Relaxed structures from a DFT study of H2 adsorbed on Si-terminated tetragonal WSi2(112)

They can include metastable forms and reference structures, such as a clean host or a free molecule. Learned potentials proposed many of the starting structures, and made any amorphous part.

A slab (H2Si60W24), relaxed in rev-vdW-DF2 with the first 48 atoms held:
86
Lattice="12.8777 0 0 -3.2607 9.6582 0 0 0 25" pbc="T T F"
Si 3.079 3.092 6
Si 9.518 3.092 6
Si -0.154 6.311 6
Si 6.285 6.311 6
Si 3.051 9.531 6
Si 9.49 9.531 6
Si 5.51 2.3 6.67
Si 11.949 2.3 6.67
Si 2.276 5.519 6.67
Si 8.715 5.519 6.67
Si -0.957 8.739 6.67
Si 5.482 8.739 6.67
W 1.479 1.485 7.322
W 7.918 1.485 7.322
W 4.685 4.705 7.322
W 11.124 4.705 7.322
W 1.451 7.924 7.322
W 7.89 7.924 7.322
Si 3.887 0.671 7.973
Si 10.326 0.671 7.973
Si 0.654 3.89 7.973
Si 7.093 3.89 7.973
Si 3.86 7.109 7.973
Si 10.299 7.109 7.973
Si 3.085 3.098 8.643
Si 9.524 3.098 8.643
Si -0.148 6.317 8.643
Si 6.29 6.317 8.643
Si 3.057 9.537 8.643
Si 9.496 9.537 8.643
W 5.493 2.283 9.294
W 11.932 2.283 9.294
W 2.26 5.503 9.294
W 8.699 5.503 9.294
W -0.973 8.722 9.294
W 5.465 8.722 9.294
Si 1.462 1.468 9.946
Si 7.901 1.468 9.946
Si 4.668 4.688 9.946
Si 11.107 4.688 9.946
Si 1.435 7.907 9.946
Si 7.874 7.907 9.946
Si 3.893 0.676 10.616
Si 10.332 0.676 10.616
Si 0.66 3.896 10.616
Si 7.099 3.896 10.616
Si 3.866 7.115 10.616
Si 10.304 7.115 10.616
W 3.077 3.09 11.27
W 9.516 3.09 11.27
W -0.156 6.309 11.271
W 6.283 6.309 11.27
W 3.05 9.528 11.27
W 9.488 9.528 11.27
Si 5.505 2.299 11.881
Si 11.943 2.299 11.881
Si 2.271 5.519 11.881
Si 8.71 5.518 11.881
Si -0.962 8.738 11.88
Si 5.477 8.738 11.881
Si 1.464 1.456 12.763
Si 7.904 1.456 12.762
Si 4.671 4.675 12.763
Si 11.109 4.676 12.764
Si 1.438 7.895 12.766
Si 7.876 7.895 12.764
W 3.917 0.704 13.176
W 10.356 0.704 13.177
W 0.684 3.923 13.177
W 7.123 3.923 13.177
W 3.89 7.143 13.176
W 10.329 7.142 13.177
Si 3.087 3.052 13.885
Si 9.526 3.053 13.885
Si -0.145 6.273 13.887
Si 6.293 6.273 13.885
Si 3.06 9.492 13.884
Si 9.498 9.492 13.886
Si -0.738 2.222 14.387
Si 5.7 2.22 14.389
Si 2.472 5.437 14.386
Si 8.906 5.441 14.387
Si -0.769 8.663 14.385
Si 5.67 8.662 14.388
H 2.145 7.93 16.764
H 1.813 8.4 17.249

A slab (H2Si60W24), relaxed in rev-vdW-DF2 with the first 48 atoms held:
86
Lattice="12.8777 0 0 -3.2607 9.6582 0 0 0 25" pbc="T T F"
Si 3.079 3.092 6
Si 9.518 3.092 6
Si -0.154 6.311 6
Si 6.285 6.311 6
Si 3.051 9.531 6
Si 9.49 9.531 6
Si 5.51 2.3 6.67
Si 11.949 2.3 6.67
Si 2.276 5.519 6.67
Si 8.715 5.519 6.67
Si -0.957 8.739 6.67
Si 5.482 8.739 6.67
W 1.479 1.485 7.322
W 7.918 1.485 7.322
W 4.685 4.705 7.322
W 11.124 4.705 7.322
W 1.451 7.924 7.322
W 7.89 7.924 7.322
Si 3.887 0.671 7.973
Si 10.326 0.671 7.973
Si 0.654 3.89 7.973
Si 7.093 3.89 7.973
Si 3.86 7.109 7.973
Si 10.299 7.109 7.973
Si 3.085 3.098 8.643
Si 9.524 3.098 8.643
Si -0.148 6.317 8.643
Si 6.29 6.317 8.643
Si 3.057 9.537 8.643
Si 9.496 9.537 8.643
W 5.493 2.283 9.294
W 11.932 2.283 9.294
W 2.26 5.503 9.294
W 8.699 5.503 9.294
W -0.973 8.722 9.294
W 5.465 8.722 9.294
Si 1.462 1.468 9.946
Si 7.901 1.468 9.946
Si 4.668 4.688 9.946
Si 11.107 4.688 9.946
Si 1.435 7.907 9.946
Si 7.874 7.907 9.946
Si 3.893 0.676 10.616
Si 10.332 0.676 10.616
Si 0.66 3.896 10.616
Si 7.099 3.896 10.616
Si 3.866 7.115 10.616
Si 10.304 7.115 10.616
W 3.077 3.09 11.27
W 9.516 3.09 11.27
W -0.156 6.309 11.27
W 6.283 6.309 11.27
W 3.05 9.529 11.271
W 9.489 9.528 11.27
Si 5.505 2.299 11.88
Si 11.944 2.299 11.881
Si 2.271 5.519 11.881
Si 8.71 5.518 11.881
Si -0.962 8.738 11.881
Si 5.477 8.738 11.881
Si 1.464 1.456 12.764
Si 7.904 1.456 12.766
Si 4.67 4.676 12.763
Si 11.109 4.676 12.762
Si 1.437 7.895 12.764
Si 7.876 7.895 12.763
W 3.917 0.704 13.177
W 10.357 0.704 13.176
W 0.684 3.923 13.177
W 7.123 3.924 13.176
W 3.89 7.142 13.177
W 10.328 7.142 13.177
Si 3.087 3.054 13.886
Si 9.527 3.054 13.884
Si -0.146 6.273 13.885
Si 6.293 6.272 13.885
Si 3.06 9.493 13.887
Si 9.499 9.493 13.885
Si -0.741 2.223 14.388
Si 5.697 2.225 14.385
Si 2.467 5.441 14.387
Si 8.906 5.44 14.389
Si -0.766 8.66 14.387
Si 5.676 8.657 14.386
H 8.604 1.525 16.773
H 8.267 1.995 17.255

A slab (H2Si60W24), relaxed in rev-vdW-DF2 with the first 48 atoms held:
86
Lattice="12.8777 0 0 -3.2607 9.6582 0 0 0 25" pbc="T T F"
Si 3.079 3.092 6
Si 9.518 3.092 6
Si -0.154 6.311 6
Si 6.285 6.311 6
Si 3.051 9.531 6
Si 9.49 9.531 6
Si 5.51 2.3 6.67
Si 11.949 2.3 6.67
Si 2.276 5.519 6.67
Si 8.715 5.519 6.67
Si -0.957 8.739 6.67
Si 5.482 8.739 6.67
W 1.479 1.485 7.322
W 7.918 1.485 7.322
W 4.685 4.705 7.322
W 11.124 4.705 7.322
W 1.451 7.924 7.322
W 7.89 7.924 7.322
Si 3.887 0.671 7.973
Si 10.326 0.671 7.973
Si 0.654 3.89 7.973
Si 7.093 3.89 7.973
Si 3.86 7.109 7.973
Si 10.299 7.109 7.973
Si 3.085 3.098 8.643
Si 9.524 3.098 8.643
Si -0.148 6.317 8.643
Si 6.29 6.317 8.643
Si 3.057 9.537 8.643
Si 9.496 9.537 8.643
W 5.493 2.283 9.294
W 11.932 2.283 9.294
W 2.26 5.503 9.294
W 8.699 5.503 9.294
W -0.973 8.722 9.294
W 5.465 8.722 9.294
Si 1.462 1.468 9.946
Si 7.901 1.468 9.946
Si 4.668 4.688 9.946
Si 11.107 4.688 9.946
Si 1.435 7.907 9.946
Si 7.874 7.907 9.946
Si 3.893 0.676 10.616
Si 10.332 0.676 10.616
Si 0.66 3.896 10.616
Si 7.099 3.896 10.616
Si 3.866 7.115 10.616
Si 10.304 7.115 10.616
W 3.077 3.09 11.27
W 9.516 3.09 11.27
W -0.156 6.309 11.27
W 6.283 6.309 11.27
W 3.05 9.528 11.27
W 9.489 9.529 11.271
Si 5.505 2.299 11.881
Si 11.944 2.299 11.88
Si 2.271 5.518 11.881
Si 8.71 5.519 11.881
Si -0.962 8.738 11.881
Si 5.477 8.738 11.881
Si 1.465 1.456 12.766
Si 7.903 1.456 12.764
Si 4.67 4.676 12.762
Si 11.109 4.676 12.763
Si 1.437 7.895 12.763
Si 7.876 7.895 12.764
W 3.918 0.704 13.176
W 10.356 0.704 13.177
W 0.684 3.924 13.176
W 7.123 3.923 13.177
W 3.89 7.142 13.177
W 10.329 7.142 13.177
Si 3.088 3.054 13.884
Si 9.525 3.054 13.886
Si -0.146 6.272 13.885
Si 6.293 6.273 13.885
Si 3.06 9.493 13.885
Si 9.499 9.493 13.887
Si -0.742 2.225 14.385
Si 5.698 2.223 14.388
Si 2.467 5.44 14.389
Si 8.906 5.441 14.387
Si -0.762 8.657 14.386
Si 5.673 8.66 14.387
H 2.173 1.541 16.774
H 1.835 2.005 17.26

A slab (H2Si60W24), relaxed in rev-vdW-DF2 with the first 48 atoms held:
86
Lattice="12.8777 0 0 -3.2607 9.6582 0 0 0 25" pbc="T T F"
Si 3.079 3.092 6
Si 9.518 3.092 6
Si -0.154 6.311 6
Si 6.285 6.311 6
Si 3.051 9.531 6
Si 9.49 9.531 6
Si 5.51 2.3 6.67
Si 11.949 2.3 6.67
Si 2.276 5.519 6.67
Si 8.715 5.519 6.67
Si -0.957 8.739 6.67
Si 5.482 8.739 6.67
W 1.479 1.485 7.322
W 7.918 1.485 7.322
W 4.685 4.705 7.322
W 11.124 4.705 7.322
W 1.451 7.924 7.322
W 7.89 7.924 7.322
Si 3.887 0.671 7.973
Si 10.326 0.671 7.973
Si 0.654 3.89 7.973
Si 7.093 3.89 7.973
Si 3.86 7.109 7.973
Si 10.299 7.109 7.973
Si 3.085 3.098 8.643
Si 9.524 3.098 8.643
Si -0.148 6.317 8.643
Si 6.29 6.317 8.643
Si 3.057 9.537 8.643
Si 9.496 9.537 8.643
W 5.493 2.283 9.294
W 11.932 2.283 9.294
W 2.26 5.503 9.294
W 8.699 5.503 9.294
W -0.973 8.722 9.294
W 5.465 8.722 9.294
Si 1.462 1.468 9.946
Si 7.901 1.468 9.946
Si 4.668 4.688 9.946
Si 11.107 4.688 9.946
Si 1.435 7.907 9.946
Si 7.874 7.907 9.946
Si 3.893 0.676 10.616
Si 10.332 0.676 10.616
Si 0.66 3.896 10.616
Si 7.099 3.896 10.616
Si 3.866 7.115 10.616
Si 10.304 7.115 10.616
W 3.077 3.09 11.27
W 9.516 3.09 11.271
W -0.156 6.309 11.27
W 6.283 6.309 11.27
W 3.049 9.529 11.27
W 9.488 9.529 11.27
Si 5.504 2.299 11.881
Si 11.943 2.3 11.881
Si 2.271 5.518 11.881
Si 8.71 5.518 11.88
Si -0.962 8.738 11.881
Si 5.477 8.738 11.881
Si 1.465 1.456 12.763
Si 7.904 1.456 12.764
Si 4.67 4.675 12.764
Si 11.109 4.676 12.766
Si 1.437 7.895 12.763
Si 7.875 7.895 12.763
W 3.917 0.703 13.177
W 10.356 0.704 13.177
W 0.684 3.923 13.176
W 7.123 3.923 13.177
W 3.889 7.142 13.177
W 10.329 7.143 13.176
Si 3.087 3.054 13.885
Si 9.527 3.054 13.887
Si -0.146 6.274 13.884
Si 6.292 6.273 13.886
Si 3.06 9.492 13.885
Si 9.498 9.492 13.885
Si -0.736 2.219 14.386
Si 5.7 2.222 14.387
Si 2.465 5.442 14.388
Si 8.901 5.446 14.385
Si -0.767 8.66 14.389
Si 5.672 8.662 14.387
H -1.083 4.791 16.766
H -1.438 5.256 17.239

A slab (H2Si60W24), relaxed in rev-vdW-DF2 with the first 48 atoms held:
86
Lattice="12.8777 0 0 -3.2607 9.6582 0 0 0 25" pbc="T T F"
Si 3.079 3.092 6
Si 9.518 3.092 6
Si -0.154 6.311 6
Si 6.285 6.311 6
Si 3.051 9.531 6
Si 9.49 9.531 6
Si 5.51 2.3 6.67
Si 11.949 2.3 6.67
Si 2.276 5.519 6.67
Si 8.715 5.519 6.67
Si -0.957 8.739 6.67
Si 5.482 8.739 6.67
W 1.479 1.485 7.322
W 7.918 1.485 7.322
W 4.685 4.705 7.322
W 11.124 4.705 7.322
W 1.451 7.924 7.322
W 7.89 7.924 7.322
Si 3.887 0.671 7.973
Si 10.326 0.671 7.973
Si 0.654 3.89 7.973
Si 7.093 3.89 7.973
Si 3.86 7.109 7.973
Si 10.299 7.109 7.973
Si 3.085 3.098 8.643
Si 9.524 3.098 8.643
Si -0.148 6.317 8.643
Si 6.29 6.317 8.643
Si 3.057 9.537 8.643
Si 9.496 9.537 8.643
W 5.493 2.283 9.294
W 11.932 2.283 9.294
W 2.26 5.503 9.294
W 8.699 5.503 9.294
W -0.973 8.722 9.294
W 5.465 8.722 9.294
Si 1.462 1.468 9.946
Si 7.901 1.468 9.946
Si 4.668 4.688 9.946
Si 11.107 4.688 9.946
Si 1.435 7.907 9.946
Si 7.874 7.907 9.946
Si 3.893 0.676 10.616
Si 10.332 0.676 10.616
Si 0.66 3.896 10.616
Si 7.099 3.896 10.616
Si 3.866 7.115 10.616
Si 10.304 7.115 10.616
W 3.077 3.09 11.27
W 9.516 3.09 11.27
W -0.156 6.309 11.27
W 6.283 6.309 11.27
W 3.05 9.529 11.271
W 9.489 9.528 11.27
Si 5.505 2.299 11.88
Si 11.944 2.299 11.881
Si 2.271 5.519 11.881
Si 8.71 5.518 11.881
Si -0.962 8.738 11.881
Si 5.477 8.738 11.881
Si 1.464 1.456 12.764
Si 7.904 1.456 12.765
Si 4.67 4.676 12.763
Si 11.109 4.676 12.762
Si 1.437 7.895 12.764
Si 7.876 7.895 12.763
W 3.917 0.704 13.177
W 10.357 0.704 13.176
W 0.684 3.923 13.177
W 7.123 3.924 13.176
W 3.89 7.142 13.177
W 10.329 7.142 13.177
Si 3.087 3.053 13.886
Si 9.527 3.054 13.884
Si -0.146 6.273 13.885
Si 6.293 6.272 13.885
Si 3.06 9.493 13.887
Si 9.499 9.493 13.885
Si -0.741 2.223 14.388
Si 5.698 2.225 14.385
Si 2.468 5.441 14.387
Si 8.906 5.44 14.389
Si -0.765 8.66 14.387
Si 5.676 8.658 14.386
H 8.652 1.581 16.796
H 8.322 2.062 17.271
